Relaxed point defects in Ge5Al2O13 (P-1)

Each is one defect in a periodic cell, named by the atoms that it adds and removes. Nearby atoms may have rearranged, and its site needn't be the most stable one. Unless it was free, the lattice is the bulk crystal's, which may come from another functional.

One interstitial H atom (Al12Ge30HO78, atomic moments summing to 0.7 μB), loosely relaxed in r2SCAN+rVV10:
121
Lattice="5.6249 3.073 -6.6071 5.594 4.9824 6.5652 9.2196 -8.0951 -0.0411" pbc="T T T"
O 7.311 2.674 -5.87
Ge 10.842 -1.81 -5.634
O 14.645 -3.639 -5.394
O 12.523 -2.157 -4.767
Ge 6.835 1.386 -4.594
Ge 10.258 1.379 -4.647
O 10.5 -0.431 -4.378
O 10.185 -2.967 -4.289
O 8.051 -1.592 -3.858
O 14.871 -1.622 -3.875
O 8.527 1.206 -3.814
Al 11.882 -3.651 -3.672
Al 15.295 -3.61 -3.698
O 6.059 0.303 -3.309
O 12.874 0.287 -3.314
O 6.374 2.756 -3.333
Al 6.348 -1.431 -2.998
Al 9.781 -1.403 -3.031
Al 13.179 -1.447 -3.005
Al 16.586 -1.409 -3.042
O 10.719 1.832 -2.851
O 13.603 -3.448 -2.823
O 3.909 1.842 -2.826
O 11.475 -2.075 -2.408
O 9.064 6.008 -2.391
O 11.175 -4.616 -2.31
O 8.755 3.471 -2.292
Ge 12.408 1.655 -2.063
Ge 11.398 -6.425 -2.034
O 9.152 -2.968 -1.978
Ge 5.599 1.67 -2.047
Ge 8.988 1.659 -2.02
O 15.947 -2.921 -1.93
O 16.314 -0.178 -1.774
O 2.686 -0.151 -1.716
O 9.509 -0.166 -1.75
O 9.737 -6.79 -1.3
O 6.926 -1.393 -1.292
O 13.828 -1.423 -1.312
O 7.328 1.29 -1.285
O 14.144 1.278 -1.31
Ge 10.834 -3.238 -1.063
Ge 7.391 -3.166 -0.986
Ge 14.195 -3.203 -1.024
Ge 8.417 4.848 -1.038
Ge 11.785 4.879 -1.009
O 7.862 -5.003 -0.787
O 5.115 0.399 -0.759
O 11.941 0.364 -0.791
O 5.453 3.074 -0.773
O 12.263 3.058 -0.797
H 8.741 -1.75 -0.52
O 5.716 -3.602 -0.281
O 12.529 -3.616 -0.301
O 9.773 1.788 -0.276
O 16.588 1.772 -0.305
O 10.119 4.466 -0.287
O 2.948 1.802 -0.243
Ge 13.631 -0.032 -0.057
Ge 17.032 -0.038 -0.073
Ge 3.402 -0.007 -0.013
Ge 6.796 -0.004 -0.02
Ge 10.232 -0.013 -0.04
O 10.311 -4.503 0.203
O 3.858 -1.814 0.213
O 10.691 -1.829 0.188
O 17.481 -1.847 0.158
O 7.909 3.566 0.216
O 14.726 3.558 0.186
O 14.985 -3.117 0.688
O 15.314 -0.425 0.683
O 12.578 4.966 0.7
O 8.115 -3.149 0.787
O 8.493 -0.363 0.754
Ge 8.648 -4.939 0.926
Ge 13.062 3.147 0.907
Ge 6.241 3.16 0.94
Ge 12.016 -4.895 0.954
Ge 9.611 3.184 0.968
O 6.296 -1.317 1.236
O 13.111 -1.337 1.202
O 6.599 1.381 1.233
O 13.42 1.363 1.195
O 10.7 6.746 1.213
O 17.75 0.099 1.628
O 4.121 0.13 1.69
O 10.941 0.119 1.664
O 4.49 2.875 1.848
O 11.303 2.862 1.819
Ge 11.453 -1.706 1.938
Ge 9.041 6.374 1.944
Ge 8.019 -1.697 2.007
Ge 14.838 -1.718 1.96
O 11.681 -3.519 2.209
O 9.272 4.563 2.22
O 11.372 -6.057 2.306
O 8.959 2.025 2.315
O 16.53 -1.895 2.737
O 6.832 3.401 2.742
O 9.717 -1.878 2.769
Al 10.66 1.347 2.933
Al 7.26 1.399 2.922
Al 14.071 1.375 2.881
Al 3.85 1.362 2.958
O 14.064 -2.802 3.25
O 14.374 -0.352 3.212
O 7.555 -0.33 3.259
Al 5.14 3.566 3.617
Al 8.549 3.603 3.578
O 11.91 -1.252 3.729
O 5.568 1.564 3.797
O 12.382 1.56 3.769
O 10.238 2.919 4.177
O 9.94 0.385 4.287
Ge 13.603 -1.427 4.509
Ge 10.179 -1.425 4.563
O 7.907 2.089 4.688
O 5.794 3.587 5.308
Ge 9.606 1.768 5.54
O 13.127 -2.718 5.784
Ge 5.593 4.976 6.561
